Relaxed structures from a DFT study of interstitial P in ScAl7N8 (Cm)

They can include metastable forms and reference structures, such as a clean host or a free molecule. Learned potentials proposed many of the starting structures, and made any amorphous part.

A periodic cell (Al56N64PSc8, charge -3), relaxed in r2SCAN:
129
Lattice="-10.0372 -6.3218 -0.0035 10.0372 -6.3218 0.0035 0.0141 -6.3218 10.9645" pbc="T T T"
N -2.97 -9.477 0.004
Al 0.022 -9.497 0.019
N 1.967 -9.496 0.019
Al 5.03 -6.322 0.011
N 6.976 -6.322 0.018
N -2.969 -3.166 0.004
Al 0.022 -3.147 0.019
N 1.967 -3.149 0.019
N -2.937 -6.322 0.117
Al -4.896 -6.323 0.252
Al -2.472 -11.051 0.929
Al 2.548 -11.098 0.947
Al -7.489 -7.868 0.944
Al 2.556 -7.919 0.884
Al 7.565 -7.914 0.933
N 4.444 -7.84 0.941
N 4.444 -4.804 0.941
Al 2.557 -4.725 0.885
N -0.588 -10.985 0.984
N -0.571 -8.021 0.991
Al -2.441 -7.941 0.967
Al -2.441 -4.702 0.967
N -0.571 -4.622 0.991
N -0.587 -1.659 0.983
N -5.615 -7.832 1.062
N -5.615 -4.813 1.062
Al -4.958 -11.063 2.715
N -3.054 -11.057 2.741
N 1.957 -7.952 2.662
Al 0.053 -7.914 2.743
Al 5.079 -7.904 2.718
N 6.983 -7.909 2.745
Al 0.053 -4.73 2.743
N 1.958 -4.692 2.663
N 1.931 -11.053 2.766
Al 5.032 -11.063 2.774
Al 0.027 -11.049 2.753
Al -10.01 -7.917 2.75
N -8.106 -7.913 2.763
Al -5.005 -7.902 2.77
N -3.102 -7.909 2.755
N -3.102 -4.735 2.755
Al 2.629 -6.322 3.352
N 4.476 -6.322 3.452
N -5.547 -9.475 3.621
Al -2.469 -9.475 3.639
N -0.588 -9.471 3.561
N 4.49 -9.49 3.624
Al 7.568 -9.491 3.643
N -5.645 -6.322 3.562
Al -2.497 -6.322 3.589
N -0.638 -6.322 3.561
N -0.588 -3.173 3.561
Al -2.487 -12.644 3.674
N -0.554 -12.644 3.657
Al 2.494 -12.644 3.657
Al -7.458 -9.493 3.682
Al 2.579 -9.473 3.685
Al 5.105 -9.606 5.42
Al -4.931 -9.359 5.416
N -3.008 -9.436 5.45
P 1.84 -6.322 5.394
N -3.017 -12.644 5.469
Al -0.019 -12.643 5.513
N 1.94 -12.644 5.496
Sc -9.991 -9.527 5.517
N 2.106 -9.522 5.515
N 7.029 -9.53 5.453
N -7.931 -9.443 5.512
Sc 0.046 -9.439 5.521
Sc -4.96 -6.322 5.469
N -2.867 -6.322 5.47
Al -0.418 -6.322 5.495
Sc 4.827 -6.322 5.576
Al -2.56 -14.213 6.408
N -0.629 -14.151 6.449
Al 2.545 -14.211 6.424
Al -2.56 -11.075 6.408
N -0.629 -11.136 6.449
Al 2.545 -11.077 6.424
N -5.398 -10.734 6.372
N 4.638 -8.232 6.376
N 4.437 -11.047 6.456
Al 7.514 -11.037 6.467
N -5.6 -7.918 6.453
Al -2.524 -7.928 6.463
N -0.699 -7.844 6.529
N -0.699 -4.799 6.529
Al -7.247 -11.014 6.648
Al 2.788 -7.953 6.651
N -6.278 -12.642 7.431
N -3.103 -14.226 8.238
Al -0.023 -14.201 8.216
N 1.903 -14.191 8.237
Al -5.066 -14.065 8.18
Al -5.066 -11.224 8.181
N -3.103 -11.062 8.239
Al -0.023 -11.086 8.217
N 1.903 -11.097 8.237
Al 10.037 -11.075 8.25
Al 4.997 -11.015 8.228
Al -5.041 -7.952 8.225
Al 0 -7.891 8.246
N -8.191 -10.998 8.333
N 6.897 -11.04 8.265
N 1.846 -7.969 8.337
N -3.14 -7.926 8.261
Al -7.288 -12.645 9.034
N -0.67 -12.644 9.032
N -5.696 -9.52 8.995
N 4.341 -9.447 8.998
N -0.68 -6.322 9.031
Al -2.48 -15.775 9.133
Al 2.47 -15.789 9.139
Al 2.551 -12.644 9.132
N 4.466 -12.644 9.139
Al 7.489 -12.644 9.126
Al -2.48 -9.512 9.132
Al 2.47 -9.5 9.139
N -0.573 -15.786 9.158
Al -2.591 -12.644 9.152
N -0.573 -9.501 9.159
N -5.321 -12.646 9.521
Sc -5.032 -15.743 10.909
Sc -5.031 -9.545 10.909
Sc 0.045 -6.322 10.929
N -7.947 -12.644 10.957
Sc -0.042 -12.644 10.961
N 2.053 -12.644 10.956

A periodic cell (Al56N64PSc8, charge -1), relaxed in r2SCAN:
129
Lattice="-10.0372 -6.3218 -0.0035 10.0372 -6.3218 0.0035 0.0141 -6.3218 10.9645" pbc="T T T"
Sc -5.001 -9.406 0.016
Al 5.024 -6.341 0.025
N 6.982 -6.325 0.003
Sc -4.918 -3.325 0.046
N 1.95 -3.155 0.003
Al 0.002 -3.137 0.012
Al -5.62 -6.142 0.129
N -3.996 -5.332 0.216
Al -2.47 -11.131 0.934
Al 2.532 -7.897 0.908
Al 7.598 -7.848 0.942
Al 2.514 -4.767 0.919
N -0.569 -11.007 0.987
Al 2.276 -10.954 1.03
N -0.546 -8.067 1.018
Al -7.565 -7.928 0.98
N -5.713 -7.788 1.035
N 4.428 -7.847 0.952
N 4.415 -4.808 0.957
N -0.56 -4.577 1.018
Al -2.468 -4.535 1.006
N -0.542 -1.618 0.995
Al -2.388 -8.214 1.126
N -6.013 -4.613 1.209
N -3.093 -11.091 2.748
Al 5.021 -7.899 2.718
N 6.946 -7.889 2.745
Al 5.022 -4.762 2.724
Al 0.037 -4.714 2.749
Al -0.064 -11.055 2.79
Al 5.005 -11.064 2.752
Al -10.027 -7.913 2.763
N -8.132 -7.918 2.791
Al -5.028 -7.87 2.757
N -3.124 -7.932 2.824
Al 0.052 -7.935 2.754
N 1.946 -7.93 2.757
N -3.099 -4.724 2.809
N 1.942 -4.728 2.758
N 1.794 -11.043 2.866
N 4.387 -6.324 3.53
N -0.641 -3.156 3.55
N -0.692 -9.472 3.551
N -5.668 -6.314 3.569
Al -2.452 -6.316 3.638
N -0.527 -6.327 3.643
Al 2.507 -6.329 3.628
Al -2.475 -12.661 3.654
N -0.573 -12.66 3.677
Al 2.482 -12.631 3.655
Al -7.459 -9.491 3.657
N -5.552 -9.491 3.664
Al -2.56 -9.507 3.686
Al 2.582 -9.491 3.664
N 4.488 -9.462 3.704
Al 7.512 -9.478 3.652
N -2.968 -12.655 5.467
Al 0.035 -12.654 5.502
N 1.986 -12.653 5.515
Sc 5.013 -12.651 5.495
N -7.958 -9.494 5.479
Al -5.009 -9.499 5.522
N -3.065 -9.489 5.501
Sc 0.009 -9.484 5.456
N 2.072 -9.484 5.49
Al 5.043 -9.479 5.521
N 6.991 -9.51 5.476
N -2.957 -6.335 5.467
Al 0.02 -6.333 5.493
N 1.979 -6.328 5.49
Sc 4.992 -6.33 5.478
Sc 0.011 -3.186 5.463
Al -2.464 -14.263 6.335
Al 2.571 -14.25 6.427
N -0.578 -14.158 6.429
N -0.583 -11.152 6.433
Al -7.483 -11.058 6.426
Al -2.47 -11.061 6.366
Al 7.555 -11.093 6.415
Al 2.572 -11.049 6.425
Al -2.483 -7.894 6.416
Al 2.55 -7.923 6.424
N -0.597 -7.821 6.447
N -0.599 -4.85 6.45
N -5.605 -10.986 6.49
N 4.447 -10.971 6.48
N -5.592 -8.009 6.483
N 4.424 -7.995 6.48
N -3.073 -14.304 8.096
Al 0.098 -14.255 8.178
Al -4.987 -14.223 8.238
N 1.983 -14.248 8.225
N -8.135 -11.073 8.218
Al 0.098 -11.065 8.181
N 1.986 -11.064 8.228
Al 5.04 -11.055 8.249
N 6.949 -11.073 8.225
N -3.054 -11.044 8.153
N -3.082 -7.927 8.218
Al 0.013 -7.901 8.204
N 1.909 -7.906 8.22
Al 0.002 -4.766 8.207
Al -4.972 -11.086 8.272
Al -4.995 -7.951 8.26
Al -2.324 -12.684 8.716
N -0.473 -12.664 8.888
N -0.635 -6.336 9.01
Al -2.453 -15.82 9.109
N -0.548 -15.811 9.104
Al 2.528 -15.828 9.141
Al -7.511 -12.651 9.066
N -5.648 -12.665 9.109
N 4.483 -12.657 9.146
Al 7.513 -12.662 9.117
N -5.624 -9.521 9.076
Al -2.413 -9.488 9.121
N -0.499 -9.5 9.108
Al 2.524 -9.475 9.129
N 4.415 -9.475 9.052
Al 2.551 -12.656 9.154
P -2.879 -12.834 10.818
Al -0.007 -15.814 10.947
N 1.878 -15.768 10.933
Sc -0.181 -12.631 10.948
N -2.803 -9.326 10.929
Sc 0.045 -6.322 10.926
N -2.908 -15.936 10.959
N -7.9 -12.621 10.959
N 2.002 -12.645 10.96

A periodic cell (Al56N64PSc8, charge +1), relaxed in r2SCAN:
129
Lattice="-10.0372 -6.3218 -0.0035 10.0372 -6.3218 0.0035 0.0141 -6.3218 10.9645" pbc="T T T"
Al 0.027 -9.514 0.046
N 1.956 -9.523 0.018
Sc -10.012 -6.322 0.006
N -7.943 -6.319 0.002
Al -4.95 -6.311 0.032
N -2.993 -6.319 0.024
Sc -0.052 -6.326 0.011
N 6.97 -6.324 0.029
Al 0.038 -3.143 0.035
N 1.976 -3.126 0.014
Al 7.578 -7.994 0.82
Al -2.464 -10.989 0.851
Al -7.453 -7.878 0.943
Al 2.462 -7.901 0.888
N 4.302 -7.813 0.883
N 4.353 -4.816 0.904
Al 2.494 -4.745 0.894
Al 2.576 -11.082 0.96
N -0.603 -11.001 1.026
N -0.56 -8.023 1.01
Al -2.45 -7.913 0.951
N -5.573 -7.804 0.99
N -5.575 -4.822 0.998
Al -2.438 -4.722 0.96
N -0.547 -4.633 1
N -0.594 -1.653 1.022
N 6.654 -8.165 2.411
N -3.281 -10.872 2.535
Al -5.168 -10.883 2.643
Al 4.816 -8.089 2.622
Al -4.96 -7.848 2.75
N 1.925 -11.075 2.77
Al 0.028 -11.042 2.779
Al -9.947 -7.964 2.754
N -8.072 -7.9 2.756
N -3.059 -7.865 2.761
Al 0.049 -7.933 2.764
N 1.993 -7.928 2.765
Al -4.94 -4.771 2.757
N -3.038 -4.743 2.774
Al 0.072 -4.746 2.75
N 2.014 -4.732 2.758
Al 6.597 -6.346 2.864
N 4.635 -6.326 3.437
N -0.572 -3.192 3.525
Al -2.522 -9.479 3.608
N -0.634 -9.496 3.552
Al 7.556 -9.394 3.641
N -5.62 -6.312 3.553
Al 2.568 -6.328 3.622
Al 2.545 -12.642 3.665
N 4.442 -9.551 3.7
Al -7.47 -9.452 3.685
Al 2.554 -9.53 3.69
N -5.572 -9.413 3.693
Al -2.412 -6.305 3.663
N -0.482 -6.333 3.664
N -0.343 -12.638 3.865
P -1.936 -13.191 4.306
Sc 0.004 -15.796 5.484
Sc -4.917 -12.637 5.489
Sc 5.017 -12.644 5.501
N -7.957 -9.485 5.5
Al -4.943 -9.486 5.518
N -2.99 -9.5 5.484
Sc 0.015 -9.473 5.491
N 2.081 -9.48 5.508
Al 5.088 -9.487 5.523
N 7.02 -9.507 5.526
N -2.94 -6.33 5.479
Al 0.079 -6.318 5.502
N 2.065 -6.322 5.466
N 2.126 -12.643 5.56
N -2.81 -12.634 5.713
Al 0.247 -12.638 5.707
Al -7.446 -11.054 6.425
Al 7.595 -11.1 6.428
Al -2.437 -7.878 6.417
Al 2.597 -7.908 6.428
Al -2.365 -14.29 6.507
Al 2.615 -14.27 6.471
N -0.497 -11.136 6.52
N -5.556 -10.992 6.456
Al -2.375 -11.016 6.497
Al 2.617 -11.02 6.469
N 4.48 -10.953 6.489
N -5.55 -8.021 6.484
N 4.486 -7.968 6.455
N -0.547 -7.796 6.472
N -0.547 -4.84 6.47
N -0.472 -14.141 6.559
Al -4.946 -14.239 8.228
Al -9.968 -11.089 8.229
N -8.058 -11.089 8.231
N 6.993 -11.055 8.245
Al -4.947 -11.048 8.233
N -3.044 -11.047 8.244
Al 5.086 -11.038 8.239
Al -4.952 -7.933 8.239
N -3.042 -7.92 8.231
Al 0.071 -7.871 8.232
N 1.98 -7.873 8.232
N -3.044 -14.254 8.264
Al 0.098 -14.223 8.305
N 1.995 -14.224 8.273
Al 0.089 -11.066 8.281
N 1.984 -11.069 8.261
N -0.594 -12.639 9.036
N -5.612 -9.5 9.036
N 4.415 -9.469 9.02
N -0.601 -6.321 9.046
Al -2.396 -15.808 9.126
Al 2.542 -15.827 9.143
Al -7.411 -12.642 9.142
N -5.492 -12.644 9.147
Al -2.476 -12.646 9.124
Al 2.601 -12.643 9.144
N 4.516 -12.642 9.121
Al 7.551 -12.647 9.119
Al -2.387 -9.493 9.103
N -0.474 -9.462 9.148
Al 2.534 -9.464 9.129
N -0.485 -15.828 9.164
Sc -4.984 -15.784 10.936
N -2.913 -15.764 10.912
N 2.017 -12.637 10.942
N -2.887 -9.543 10.877
Al 5.004 -12.644 10.956
Sc -4.959 -9.483 10.96

A periodic cell (Al56N64PSc8, charge +3), relaxed in r2SCAN:
129
Lattice="-10.0372 -6.3218 -0.0035 10.0372 -6.3218 0.0035 0.0141 -6.3218 10.9645" pbc="T T T"
N -2.921 -9.482 -0.002
Al 0.07 -9.482 0.01
N 2.055 -9.482 0.013
N -8.011 -6.343 0.002
N -3.017 -6.334 0.004
Sc -0.061 -6.275 0.013
N 2.027 -6.299 0.006
N 7.02 -6.31 0.008
Sc -0.061 -0.045 0.013
Al 2.552 -11.105 0.945
Al -2.443 -11.034 0.947
Al -7.417 -7.875 0.936
Al -2.443 -7.93 0.947
Al 2.553 -7.859 0.945
Al 7.149 -7.92 0.935
Al 2.621 -4.767 0.94
Al -2.877 -4.725 0.93
N -0.542 -10.986 0.973
N -0.542 -7.976 0.972
N -5.562 -7.815 0.989
N 4.483 -7.772 0.988
N -5.558 -4.871 0.985
N 4.476 -4.828 0.992
N -0.495 -4.474 1.062
N -0.484 -1.846 1.063
P -1.226 -3.156 1.782
N -3.046 -11.071 2.75
Al 0.066 -11.02 2.742
Al 0.067 -7.943 2.741
Al 0.225 -14.086 2.835
Al -4.953 -11.075 2.752
N 1.976 -11.053 2.76
N -8.006 -7.909 2.763
Al -4.953 -7.89 2.752
N -3.046 -7.893 2.75
N 1.976 -7.91 2.759
Al 4.976 -7.851 2.783
N 6.879 -7.83 2.805
Al 0.221 -4.876 2.833
Al -5.06 -4.792 2.778
N -3.156 -4.811 2.798
N 2.028 -4.731 2.766
N -0.609 -3.159 3.358
N -0.599 -9.482 3.537
Al -2.488 -9.482 3.642
N -5.631 -6.35 3.568
N 4.404 -6.292 3.571
Al -2.438 -12.616 3.669
N -0.503 -12.624 3.666
Al 2.559 -12.626 3.678
Al -7.384 -9.482 3.683
N -5.498 -9.482 3.663
Al 2.591 -9.482 3.671
N 4.522 -9.482 3.676
Al 7.253 -9.482 3.666
Al -2.438 -6.348 3.668
N -0.503 -6.339 3.665
Al 2.557 -6.337 3.677
Sc 9.989 -9.482 5.442
Sc -4.992 -12.633 5.492
N -2.918 -12.638 5.482
Al 0.057 -12.632 5.535
N 1.991 -12.641 5.499
N -8.015 -9.482 5.461
Al -4.951 -9.482 5.511
N -3.001 -9.482 5.493
Sc 0.013 -9.482 5.483
N 2.086 -9.482 5.483
N 7.017 -9.482 5.513
Sc -4.991 -6.33 5.493
N -2.918 -6.325 5.482
Al 0.056 -6.331 5.535
N 1.991 -6.323 5.499
Al 5.032 -9.482 5.55
Al -2.452 -14.198 6.432
Al 2.554 -14.24 6.42
Al -2.447 -11.072 6.423
Al 2.568 -11.052 6.428
Al 7.585 -11.088 6.436
Al -7.483 -11.046 6.417
N -5.601 -10.965 6.45
N -5.601 -8 6.449
Al -2.447 -7.892 6.422
Al 2.568 -7.911 6.427
N -0.562 -14.149 6.455
N -0.565 -11.155 6.472
N 4.449 -10.98 6.476
N 4.449 -7.983 6.476
N -0.565 -7.809 6.473
N -0.562 -4.814 6.454
Al -4.954 -14.234 8.221
N -3.047 -14.233 8.236
Al 0.046 -14.21 8.229
N 1.941 -14.199 8.227
Al -9.991 -11.076 8.226
N -8.097 -11.088 8.224
N -3.071 -11.056 8.221
Al 0.059 -11.089 8.21
N 1.959 -11.068 8.239
Al 5.084 -11.052 8.225
N 6.99 -11.053 8.24
Al -4.986 -11.047 8.206
Al -4.986 -7.918 8.205
N -3.072 -7.908 8.221
Al 0.059 -7.874 8.211
N 1.959 -7.896 8.239
N -0.601 -12.638 9.045
N -5.67 -9.482 8.955
N 4.46 -9.482 9.013
N -0.601 -6.326 9.046
Al -2.409 -15.804 9.136
N -0.489 -15.804 9.144
Al 2.495 -15.804 9.075
Al -7.457 -12.644 9.128
N -5.535 -12.644 9.137
Al -2.493 -12.638 9.101
Al 2.581 -12.642 9.131
N 4.502 -12.642 9.141
Al 7.545 -12.649 9.105
Al -2.473 -9.482 9.102
N -0.522 -9.482 9.13
Al 2.606 -9.482 9.064
Al 0.294 -9.482 10.782
Sc -4.978 -15.804 10.949
Sc 4.827 -15.805 10.901
N -3.123 -9.483 10.868
N 2.122 -9.483 10.949
Al -4.977 -12.681 10.956
Al 5.06 -12.605 10.959

A periodic cell (Al56N64PSc8, charge +5), relaxed in r2SCAN:
129
Lattice="-10.0372 -6.3218 -0.0035 10.0372 -6.3218 0.0035 0.0141 -6.3218 10.9645" pbc="T T T"
Sc -0.005 -12.639 0.017
N 2.003 -9.486 0.028
Sc 5.017 -9.476 0.035
N -7.962 -6.327 0.002
Al 5.076 -6.322 0.047
N 7.022 -6.323 0.029
N -2.949 -3.167 0.016
N 1.98 -3.17 0.018
Sc 5.01 -3.174 0.014
Al 0.061 -9.49 0.054
Al -5.036 -6.328 0.096
N -3.081 -6.325 0.095
Al 0.037 -3.175 0.054
Al -2.472 -11.054 0.949
Al 2.552 -11.082 0.946
Al 2.554 -7.877 0.928
Al 2.557 -4.756 0.945
N -0.598 -10.959 0.993
N -0.579 -7.98 0.973
Al -7.49 -7.902 0.95
Al -2.461 -7.932 0.964
Al 7.577 -7.916 0.957
N -5.607 -7.832 1.002
N 4.432 -7.797 0.997
N -5.609 -4.83 1.012
N 4.447 -4.838 0.999
Al -2.469 -4.707 0.996
N -0.588 -4.685 0.971
N -0.579 -1.681 0.988
Al 0.016 -11.068 2.725
Al 0.023 -7.904 2.735
N 1.915 -7.899 2.734
Al 5.039 -7.888 2.745
Al 0.048 -4.715 2.727
N 1.946 -4.712 2.748
Al 0.056 -1.617 2.732
Al -4.985 -11.069 2.751
N -3.068 -11.102 2.809
N 1.911 -11.073 2.752
N -8.087 -7.906 2.76
Al -4.973 -7.888 2.752
N -3.056 -7.889 2.764
N 6.942 -7.901 2.783
Al -4.98 -4.757 2.761
N -3.076 -4.733 2.804
Al 2.514 -9.479 3.526
N 4.391 -6.318 3.54
N -0.608 -3.164 3.538
Al 2.573 -12.645 3.609
Al -2.499 -9.476 3.619
N -0.597 -9.487 3.57
N 4.42 -9.48 3.629
Al 7.564 -9.465 3.634
N -5.598 -6.32 3.564
N -0.498 -6.31 3.643
Al 2.491 -6.307 3.57
Al -2.438 -12.698 3.651
N -0.539 -12.66 3.669
Al -7.457 -9.473 3.654
N -5.533 -9.479 3.662
Al -2.413 -6.314 3.65
Al 0.208 -12.701 5.381
Sc -0.005 -9.672 5.449
Al 0.031 -6.256 5.441
Sc -0.041 -15.775 5.487
N 2.053 -12.624 5.468
Al 4.298 -9.552 5.469
N -7.975 -9.464 5.481
N 2.233 -9.481 5.505
Al -5.012 -9.42 5.48
N -3.009 -9.423 5.476
Sc -4.941 -6.309 5.485
N -2.834 -6.31 5.505
N 2.102 -6.291 5.491
Sc 4.68 -6.322 5.485
N 7.239 -9.385 5.581
N -2.993 -12.894 5.678
P 6.64 -8.111 6.34
Al 2.574 -14.234 6.432
Al -2.681 -10.939 6.427
Al -2.373 -7.867 6.428
N -0.283 -7.879 6.429
Al 1.888 -7.877 6.441
N -0.267 -14.067 6.531
N -0.762 -11.336 6.486
Al 2.554 -11.16 6.513
Al 7.654 -11.082 6.478
Al -7.483 -10.97 6.451
N 4.401 -11.024 6.517
N -5.541 -10.929 6.466
N 4.99 -8.141 6.452
N -5.574 -7.96 6.468
N -0.511 -4.841 6.487
Al -1.542 -12.993 7.151
N -3 -14.227 8.014
Al -9.938 -11.109 8.241
N -3.088 -11.068 8.247
Al 5.089 -11.055 8.244
Al -5.009 -11.028 8.249
N 6.991 -11.039 8.24
Al -4.949 -7.91 8.224
N -3.006 -7.919 8.212
Al 0.237 -14.327 8.3
N 2.067 -14.216 8.293
N -8.032 -11.077 8.254
Al 0.017 -11.071 8.265
N 1.893 -11.108 8.263
Al 0.024 -7.902 8.325
N 1.963 -7.895 8.282
Al 4.971 -7.939 8.328
N -0.772 -12.72 8.907
N -5.576 -9.474 9.044
N 4.388 -9.501 9.024
N -0.607 -6.329 9.031
Al -2.354 -15.863 9.142
N -5.494 -12.655 9.147
Al 7.547 -12.644 9.146
N -0.464 -15.834 9.155
Al 2.591 -15.816 9.168
Al 2.653 -12.652 9.182
Al -7.443 -12.639 9.168
N 4.555 -12.635 9.159
Al -2.438 -9.461 9.176
N -0.528 -9.513 9.151
Al 2.504 -9.507 9.154
Al -2.656 -12.555 9.3
N -2.931 -15.786 10.929
Sc -0.01 -12.654 10.915
N 2.055 -12.637 10.96

A periodic cell (Al56N64PSc8, charge -2, atomic moments summing to 0.4 μB), relaxed in r2SCAN:
129
Lattice="-10.0372 -6.3218 -0.0035 10.0372 -6.3218 0.0035 0.0141 -6.3218 10.9645" pbc="T T T"
N -2.915 -9.621 0.001
Sc -4.992 -9.373 0.025
Al 5.01 -6.333 0.029
N 6.981 -6.328 0.008
Sc -4.939 -3.33 0.05
Al -0.004 -3.152 0.017
N 1.937 -3.155 0.001
Al -5.62 -6.143 0.143
N -4.024 -5.337 0.361
Al -2.475 -11.129 0.94
Al 2.509 -7.886 0.904
Al 7.585 -7.863 0.942
Al 2.49 -4.777 0.912
N -0.569 -11.013 0.998
Al 2.231 -10.956 1.024
Al -7.597 -7.927 0.979
N -5.76 -7.784 1.048
N 4.418 -7.844 0.955
N 4.406 -4.798 0.955
Al -2.45 -4.553 1.011
N -0.555 -4.572 1.034
N -0.555 -1.631 1.003
Al -2.354 -8.199 1.097
N -0.512 -8.109 1.088
N -6.069 -4.597 1.204
Al -5.025 -7.865 2.748
Al 5.015 -7.901 2.719
N 6.942 -7.89 2.748
Al -5.002 -4.763 2.692
Al 5.015 -4.755 2.718
Al -0.001 -14.235 2.773
N -3.097 -11.091 2.753
Al -0.073 -11.054 2.801
N -8.147 -7.914 2.798
N -3.121 -7.933 2.815
Al 0.07 -7.942 2.79
N 1.964 -7.932 2.773
N -3.071 -4.72 2.836
Al 0.039 -4.717 2.751
N 1.944 -4.727 2.767
N 1.781 -11.041 2.875
N 4.393 -6.32 3.536
Al 2.483 -12.626 3.648
N -0.693 -9.48 3.581
N -5.665 -6.308 3.557
Al -2.443 -6.318 3.639
Al 2.512 -6.326 3.633
N -0.638 -3.155 3.561
Al -2.483 -12.661 3.654
N -0.584 -12.66 3.681
Al -7.462 -9.486 3.655
N -5.554 -9.485 3.665
Al -2.561 -9.5 3.685
Al 2.598 -9.498 3.66
N 4.502 -9.473 3.695
Al 7.515 -9.475 3.663
N -0.517 -6.33 3.661
N -2.969 -12.644 5.468
Al 0.033 -12.645 5.502
N 1.989 -12.642 5.514
Sc 5.013 -12.637 5.484
N -7.955 -9.486 5.48
Al -5.014 -9.486 5.52
N -3.075 -9.478 5.501
Sc 0.024 -9.471 5.468
N 2.088 -9.477 5.493
Al 5.045 -9.471 5.52
N 6.99 -9.497 5.485
N -2.957 -6.328 5.472
Al 0.018 -6.326 5.502
N 1.978 -6.322 5.497
Sc 4.994 -6.324 5.482
Sc 0.014 -3.183 5.468
Al -2.463 -14.249 6.343
N -0.578 -14.152 6.42
Al 2.569 -14.24 6.427
Al -7.488 -11.051 6.427
Al -2.471 -11.05 6.367
N -0.584 -11.137 6.423
Al 7.551 -11.081 6.423
Al 2.579 -11.042 6.429
Al -2.489 -7.888 6.421
Al 2.556 -7.914 6.43
N -5.613 -10.976 6.484
N 4.454 -10.962 6.485
N -5.594 -7.993 6.481
N 4.427 -7.984 6.489
N -0.603 -7.812 6.455
N -0.604 -4.845 6.455
N -3.078 -14.283 8.094
N -3.072 -11.029 8.146
Al 0.088 -14.236 8.177
N 1.976 -14.236 8.22
N -8.145 -11.062 8.214
Al 0.098 -11.049 8.177
N 1.987 -11.048 8.226
N 6.951 -11.049 8.236
N -3.089 -7.916 8.223
Al 0.005 -7.892 8.21
N 1.902 -7.896 8.222
Al -0.006 -4.753 8.211
Al -4.983 -14.201 8.258
Al -4.987 -11.068 8.263
Al 5.041 -11.036 8.258
Al -5.003 -7.935 8.263
Al -2.333 -12.67 8.749
N -0.479 -12.636 8.846
N -0.644 -6.325 9.005
Al -2.444 -15.775 9.131
N -0.542 -15.8 9.104
Al 2.514 -15.815 9.142
Al -7.532 -12.637 9.074
N -5.668 -12.635 9.12
N 4.476 -12.641 9.146
Al 7.503 -12.646 9.119
N -5.636 -9.507 9.071
Al -2.423 -9.487 9.124
N -0.507 -9.489 9.108
Al 2.521 -9.465 9.136
N 4.41 -9.457 9.058
Al 2.531 -12.647 9.167
P -2.924 -12.843 10.82
N 1.862 -15.764 10.925
Sc -0.333 -12.684 10.933
N -2.817 -9.34 10.929
Sc 0.009 -6.33 10.93
Al -0.016 -15.806 10.957
N -7.947 -12.625 10.957
N 1.976 -12.646 10.957

A periodic cell (Al56N64PSc8, atomic moments summing to 0.5 μB), relaxed in r2SCAN:
129
Lattice="-10.0372 -6.3218 -0.0035 10.0372 -6.3218 0.0035 0.0141 -6.3218 10.9645" pbc="T T T"
N -2.903 -9.466 0.017
Sc -5.001 -9.408 0.019
Sc -0.158 -6.322 0.045
N 2.012 -6.322 0.005
Al 5.023 -6.322 0.024
N 6.988 -6.322 0.007
Sc -5.001 -3.235 0.018
N -2.903 -3.178 0.017
Al -5.75 -6.322 0.061
N -2.293 -6.323 0.619
Al -2.465 -11.073 0.927
Al 2.522 -7.883 0.931
Al 7.572 -7.892 0.931
Al 2.521 -4.761 0.931
N -0.568 -11.011 0.976
Al 2.438 -10.984 1.016
Al -7.6 -7.981 1.012
N 4.428 -7.836 0.959
N 4.428 -4.807 0.958
N -0.568 -1.632 0.975
Al -2.277 -8.078 1.142
N -0.422 -8.109 1.05
N -5.772 -7.876 1.09
N -5.772 -4.767 1.089
Al -2.277 -4.566 1.141
N -0.422 -4.534 1.05
N -3.085 -11.075 2.736
Al 5.032 -7.893 2.728
N 6.952 -7.89 2.74
Al 5.032 -4.751 2.727
Al 5.026 -11.076 2.775
Al -0.016 -11.047 2.766
N 1.874 -11.043 2.807
N -8.163 -7.922 2.803
Al -5.011 -7.889 2.772
N -3.108 -7.932 2.817
Al 0.095 -7.94 2.794
N 1.981 -7.921 2.781
Al 10.021 -7.917 2.769
N -3.108 -4.711 2.816
Al 0.094 -4.702 2.794
N 1.981 -4.722 2.781
N 4.406 -6.322 3.53
Al -2.463 -12.643 3.631
N -0.653 -9.486 3.566
N -5.664 -6.321 3.564
Al -2.447 -6.322 3.64
N -0.517 -6.321 3.649
Al 2.53 -6.322 3.647
N -0.653 -3.157 3.566
N -0.554 -12.643 3.664
Al 2.487 -12.644 3.654
Al -7.452 -9.48 3.674
N -5.55 -9.488 3.674
Al -2.535 -9.5 3.668
Al 2.585 -9.485 3.677
N 4.487 -9.477 3.677
Al 7.502 -9.466 3.671
N -2.957 -12.644 5.448
Al 0.034 -12.644 5.5
N 1.984 -12.644 5.508
Sc 5.011 -12.643 5.497
N -7.973 -9.474 5.485
Al -5 -9.481 5.509
N -3.056 -9.464 5.479
Sc 0.002 -9.481 5.483
N 2.065 -9.491 5.488
Al 5.036 -9.484 5.512
N 6.981 -9.5 5.483
Sc 10.039 -9.484 5.487
N -2.961 -6.322 5.473
Al 0.015 -6.321 5.504
N 1.973 -6.322 5.495
Sc 5.003 -6.322 5.47
Al -2.462 -14.25 6.325
Al -2.461 -11.037 6.325
Al 2.558 -14.235 6.435
Al 2.558 -11.052 6.434
Al 7.551 -11.081 6.424
Al -7.497 -11.045 6.41
N -5.624 -10.968 6.445
N 4.413 -7.997 6.448
Al -2.486 -7.884 6.42
Al 2.54 -7.92 6.413
N -0.582 -14.131 6.454
N -0.582 -11.156 6.453
N 4.438 -10.967 6.485
N -5.599 -7.998 6.482
N -0.606 -7.809 6.457
N -0.606 -4.834 6.457
N -3.083 -14.302 8.081
N -3.083 -10.985 8.08
Al 0.059 -14.216 8.216
N 1.955 -14.216 8.239
N -8.145 -11.051 8.207
Al -5.002 -11.051 8.198
Al 0.059 -11.071 8.215
N 1.954 -11.071 8.239
Al 5.047 -11.041 8.249
N 6.959 -11.048 8.247
Al -4.99 -7.924 8.245
N -3.078 -7.917 8.244
Al -0.003 -7.896 8.211
N 1.893 -7.915 8.211
Al 5.035 -7.915 8.202
Al -0.003 -4.747 8.211
Al -2.424 -12.643 8.679
Al -7.548 -12.644 9.015
N -5.69 -12.644 9.02
N -0.597 -12.644 8.981
N -5.63 -9.501 9.042
N 4.407 -9.464 9.046
N -0.619 -6.322 9.029
Al -2.437 -15.785 9.121
N -0.528 -15.797 9.13
Al 2.521 -15.81 9.119
N 4.486 -12.644 9.146
Al 7.524 -12.644 9.126
Al -2.437 -9.502 9.12
N -0.528 -9.49 9.13
Al 2.521 -9.477 9.119
Al 2.563 -12.644 9.16
P -3.558 -12.642 10.553
Sc -9.965 -12.643 10.936
Al 0.064 -15.839 10.963
N 1.978 -15.804 10.952
N -7.835 -12.644 10.954
N 1.978 -9.484 10.951
Al 0.064 -9.448 10.963
